Relaxed surfaces of InRh (Pm-3m)

Miller indices refer to the conventional cell with roughly a = 3.2 Å. A slab's termination, or an adsorbate's site, needn't be the most stable one. Unless it was free, the lattice is the bulk crystal's, which may come from another functional.

A (110) slab (7 In and 7 Rh atoms), relaxed in PBEsol:
14
Lattice="3.1889 0 0 0 4.5098 0 0 0 27.8694" pbc="T T F"
In 0 0 6.99
Rh 1.594 2.255 7.33
In 0 2.255 9.44
Rh 1.594 0 9.459
In 0 0 11.668
Rh 1.594 2.255 11.704
Rh 1.594 0 13.935
In 0 2.255 13.935
In 0 0 16.201
Rh 1.594 2.255 16.165
Rh 1.594 0 18.41
In 0 2.255 18.429
Rh 1.594 2.255 20.54
In 0 0 20.879

A (211) slab (24 In and 24 Rh atoms), relaxed in PBEsol:
48
Lattice="5.5234 0 0 0 9.0196 0 0 0 29.9624" pbc="T T F"
In 0.077 0 7.195
Rh 2.845 0 7.518
In 3.685 2.372 8.324
In 3.685 6.648 8.324
Rh 0.889 2.159 8.624
Rh 0.889 6.861 8.624
In 1.768 4.51 9.534
Rh 4.55 4.51 9.774
In 1.823 0 9.888
Rh 4.567 0 9.868
Rh 2.741 2.299 11.088
In 5.486 2.272 11.083
Rh 2.741 6.721 11.088
In 5.486 6.747 11.083
In 3.675 4.51 12.342
Rh 0.885 0 12.429
In 3.65 0 12.39
Rh 0.931 4.51 12.387
In 1.838 2.259 13.67
Rh 4.595 2.258 13.694
In 1.838 6.76 13.67
Rh 4.595 6.762 13.694
Rh 2.743 0 14.992
In 5.508 0 15.004
In 0.015 4.51 14.959
Rh 2.781 4.51 14.97
Rh 0.928 2.252 16.269
In 3.686 2.25 16.293
Rh 0.928 6.768 16.269
In 3.686 6.769 16.293
Rh 4.638 4.51 17.533
In 1.848 0 17.621
Rh 4.592 0 17.575
In 1.874 4.51 17.572
In 0.038 2.237 18.879
Rh 2.782 2.211 18.874
In 0.038 6.782 18.879
Rh 2.782 6.809 18.874
Rh 0.957 4.51 20.094
In 3.701 4.51 20.074
Rh 0.974 0 20.188
In 3.755 0 20.429
Rh 4.635 2.351 21.339
Rh 4.635 6.668 21.339
In 1.839 2.138 21.639
In 1.839 6.882 21.639
Rh 2.678 4.51 22.445
In 5.446 4.51 22.767

A (210) slab (22 In and 22 Rh atoms), relaxed in PBEsol:
44
Lattice="6.3778 0 0 0 7.1306 0 0 0 30.0274" pbc="T T F"
In 0 0.255 7.279
Rh 1.609 2.201 8.136
Rh 4.769 2.201 8.136
In 0 4.283 8.407
In 3.189 4.363 8.408
Rh 1.561 6.337 9.311
Rh 4.817 6.337 9.311
In 3.189 1.309 10.002
In 0 1.41 10.097
Rh 1.61 3.556 10.762
Rh 4.768 3.556 10.762
In 0 5.671 11.413
In 3.189 5.68 11.416
Rh 1.6 0.689 12.201
Rh 4.778 0.689 12.201
In 0 2.849 12.864
In 3.189 2.84 12.856
Rh 1.594 4.99 13.585
Rh 4.784 4.99 13.585
In 0 7.124 14.311
In 3.189 7.123 14.313
Rh 1.594 2.139 15.014
Rh 4.783 2.139 15.014
In 0 4.286 15.714
In 3.189 4.285 15.716
Rh 1.595 6.419 16.442
Rh 4.782 6.419 16.442
In 0 1.439 17.172
In 3.189 1.429 17.163
Rh 1.589 3.59 17.827
Rh 4.789 3.59 17.827
In 0 5.729 18.612
In 3.189 5.738 18.615
Rh 1.579 0.722 19.265
Rh 4.799 0.722 19.265
In 3.189 2.868 19.931
In 0 2.969 20.025
Rh 1.628 5.072 20.716
Rh 4.75 5.072 20.716
In 0 7.046 21.62
In 3.189 7.126 21.62
Rh 1.58 2.077 21.891
Rh 4.797 2.077 21.891
In 3.189 4.023 22.748

A (221) slab (30 In and 30 Rh atoms), relaxed in PBEsol:
60
Lattice="7.1306 0 0 -2.8522 8.5567 0 0 0 30.2845" pbc="T T F"
In 0.051 0.03 7.275
Rh -0.645 7.047 7.944
In 3.02 0.997 8.029
Rh 0.848 2.526 7.964
In 1.377 5.221 8.078
Rh 2.195 7.843 8.808
Rh 3.46 3.549 8.925
In 5.665 1.999 9.142
In 4.295 6.081 9.108
Rh -0.713 4.526 9.839
Rh 0.702 0.224 9.913
In 1.423 2.848 10.445
In 0.031 7.145 10.408
Rh 3.593 1.187 10.931
Rh 2.169 5.492 10.923
In 4.293 3.811 11.421
In 2.858 8.084 11.395
Rh 6.408 2.128 11.967
Rh 4.985 6.424 11.953
In 1.438 0.477 12.494
In 0.003 4.758 12.456
Rh 2.143 3.098 13.066
Rh 0.716 7.365 13.058
In 4.282 1.426 13.549
In 2.857 5.709 13.543
Rh 4.994 4.041 14.082
Rh 3.562 8.32 14.08
In -0.006 2.378 14.599
In -1.434 6.65 14.592
Rh 2.139 0.713 15.142
Rh 0.713 4.991 15.142
In 2.86 3.333 15.693
In 1.432 7.605 15.686
Rh 4.994 1.663 16.205
Rh 3.563 5.942 16.202
In 7.127 0 16.736
In 5.7 4.273 16.742
Rh 0.71 2.618 17.227
Rh -0.716 6.885 17.218
In 2.84 0.949 17.79
In 1.424 5.225 17.828
Rh 3.572 3.559 18.331
Rh 2.149 7.854 18.318
In 5.699 1.899 18.89
In 4.264 6.171 18.864
Rh 0.686 0.239 19.353
Rh -0.743 4.491 19.362
In 0.003 7.135 19.839
In 1.395 2.838 19.876
Rh 3.576 1.202 20.372
Rh 2.139 5.457 20.446
In 2.892 7.984 21.143
In 4.262 3.902 21.177
Rh -2.033 6.434 21.359
Rh 6.362 2.139 21.477
In 0.049 4.762 22.207
In 1.259 0.429 22.255
Rh 2.071 2.936 22.34
Rh 0.579 7.456 22.321
In 4.228 1.396 23.01
